Relaxed crystal structures

Ac2SnTe (I41/amd), relaxed in r2SCAN+rVV10:
{"group": "I4_1/amd", "origin": 2, "cell": {"a": 6.754, "c": 13.623}, "sites": [["Ac", "8e", 0, 0.25, 0.1197], ["Sn", "4a", 0, 0.75, 0.125], ["Te", "4b", 0, 0.25, 0.375]]}

PbSnTe2 (R-3m), relaxed in r2SCAN+rVV10:
{"group": "R-3m", "cell": {"a": 4.534, "c": 22.218}, "sites": [["Pb", "3a", 0, 0, 0], ["Sn", "3b", 0, 0, 0.5], ["Te", "6c", 0, 0, 0.2473]]}

SnGeTe2 (Pm), relaxed in r2SCAN+rVV10:
{"group": "Pm", "cell": {"a": 4.478, "b": 4.32, "c": 6.234, "beta": 92.43}, "sites": [["Sn", "1a", 0, 0, 0], ["Ge", "1b", 0.4589, 0.5, 0.5198], ["Te", "1a", 0.0429, 0, 0.4858], ["Te", "1b", 0.5253, 0.5, 0.9706]]}

SnGeTe2 (R3m), relaxed in r2SCAN+rVV10:
{"group": "R3m", "cell": {"a": 4.314, "c": 21.998}, "sites": [["Sn", "3a", 0, 0, 0], ["Ge", "3a", 0, 0, 0.5004], ["Te", "3a", 0, 0, 0.2321], ["Te", "3a", 0, 0, 0.7431]]}

RbSnTe2 (I4/mcm), relaxed in r2SCAN+rVV10:
{"group": "I4/mcm", "cell": {"a": 8.779, "c": 7.501}, "sites": [["Rb", "4a", 0, 0, 0.25], ["Sn", "4b", 0, 0.5, 0.25], ["Te", "8h", 0.1822, 0.6822, 0]]}

La2SnTe (C2/c), relaxed in r2SCAN+rVV10:
{"group": "C2/c", "cell": {"a": 9.249, "b": 18.436, "c": 8.001, "beta": 125.08}, "sites": [["La", "8f", 0.2379, 0.0626, 0.2427], ["La", "8f", 0.2465, 0.1877, 0.743], ["Sn", "4e", 0, 0.1898, 0.25], ["Sn", "4e", 0, 0.935, 0.25], ["Te", "4e", 0, 0.4395, 0.25], ["Te", "4e", 0, 0.6854, 0.25]]}

BeSnAs2 (I-42d), relaxed in r2SCAN+rVV10:
{"group": "I-42d", "cell": {"a": 5.592, "c": 11.257}, "sites": [["Be", "4a", 0, 0, 0], ["Sn", "4b", 0, 0, 0.5], ["As", "8d", 0.1968, 0.25, 0.125]]}

Y2SnTe (P4/mmm), relaxed in r2SCAN+rVV10:
{"group": "P4/mmm", "cell": {"a": 4.374, "c": 6.158}, "sites": [["Y", "1a", 0, 0, 0], ["Y", "1d", 0.5, 0.5, 0.5], ["Sn", "1b", 0, 0, 0.5], ["Te", "1c", 0.5, 0.5, 0]]}

MgSnAs2 (I-42d), relaxed in r2SCAN+rVV10:
{"group": "I-42d", "cell": {"a": 6.072, "c": 11.871}, "sites": [["Mg", "4a", 0, 0, 0], ["Sn", "4b", 0, 0, 0.5], ["As", "8d", 0.2499, 0.25, 0.125]]}

GaAlSnTe (Cc), relaxed in r2SCAN+rVV10:
{"group": "Cc", "cell": {"a": 8.745, "b": 8.742, "c": 7.581, "beta": 124.66}, "sites": [["Ga", "4a", 0, 0.1079, 0], ["Al", "4a", 0.018, 0.3748, 0.5011], ["Sn", "4a", 0.3855, 0.3688, 0.7501], ["Te", "4a", 0.3849, 0.1289, 0.2501]]}
